Computed properties of CsRb2RhF6 (R-3)

This crystal was derived from Cs3RhF6 (R-3; itself a constructed crystal) by replacing 66.7% of the Cs by Rb in an ordered pattern.

The geometry is from PBEsol (Quantum ESPRESSO, 45 Ry cutoff) under symmetry constraints. Single-point runs followed with the hybrid HSE06 (our DFT code). Values from r2SCAN (our DFT code) follow a separate relaxation.

Computing times, on virtual CPUs of a shared AMD EPYC server
Method | k-points | One run
PBEsol (Quantum ESPRESSO) | 5×5×5 | not given
r2SCAN (our DFT code) | 5×5×5 | 28 s on 1 CPU
TASK (VASP) | 5×5×5 | not given
HSE06 (our DFT code) | 3×3×3 | 40 s on 1 CPU
HSE12 (our DFT code) | 3×3×3 | 47 s on 1 CPU
PBEsol+DMFT (w2dynamics) | 6×6×6 | not given
One run is the wall time to compute the 10-atom cell from scratch, at fixed geometry with those k-points, plus any analysis of its bands, orbitals and charges, which differs between methods. DMFT's k-points and times are for primitive cells, which can have fewer atoms, and one run covers its bands and all the iterations of its loop.

data_CsRb2RhF6
_symmetry_space_group_name_H-M 'R-3'
_symmetry_Int_Tables_number 148
_cell_length_a 6.738
_cell_length_b 6.738
_cell_length_c 15.138
_cell_angle_alpha 90
_cell_angle_beta 90
_cell_angle_gamma 120
loop_
_atom_site_label
_atom_site_fract_x
_atom_site_fract_y
_atom_site_fract_z
F1 0.0775 0.4426 0.2423
Rh1 0 0 0.5
Cs1 0 0 0
Rb1 0 0 0.2669

Cs has 6 F at 2.84 Å; Rb has 6 F at 2.78 to 2.89 Å; Rh has 6 F at 1.99 Å.

Band gap (eV): PBEsol gives 2.12, HSE06 gives 4.72, r2SCAN gives 2.81
Formation energy (eV/atom): PBEsol gives −2.346, r2SCAN gives −2.588
Volume per atom (Å³): PBEsol gives 19.84, r2SCAN gives 20.17
Mean static permittivity: PBEsol gives 6.0, r2SCAN gives 5.5
Bulk modulus (GPa): PBEsol gives 30, r2SCAN gives 31
Long-wavelength refractive index: PBEsol gives 1.56, r2SCAN gives 1.51

In PBEsol the gap is nearly direct; the valence edge is mainly Rh d and F p; the conduction edge is mainly Rh d and F p. The Bethe-Salpeter method HSE06+BSE in the program VASP has no result, as its attraction between an electron and a hole came out nearly as large as the gap, or larger. Dynamical mean-field theory (PBEsol+DMFT in w2dynamics; U = 4.5 eV and J = 0.67 eV on Rh d; a static U of 12 eV on F p) describes the paramagnet at 600 K. Such results depend on U and J. The paramagnet is an insulator, but the Monte Carlo doesn't settle the size of its gap. It has no large unscreened d moment.

At 0 K, PBEsol finds no imaginary vibration at the zone centre. Its PBEsol energy of mixing from Cs3RhF6 and Rb3RhF6 in the R-3 structure is +14 meV/atom.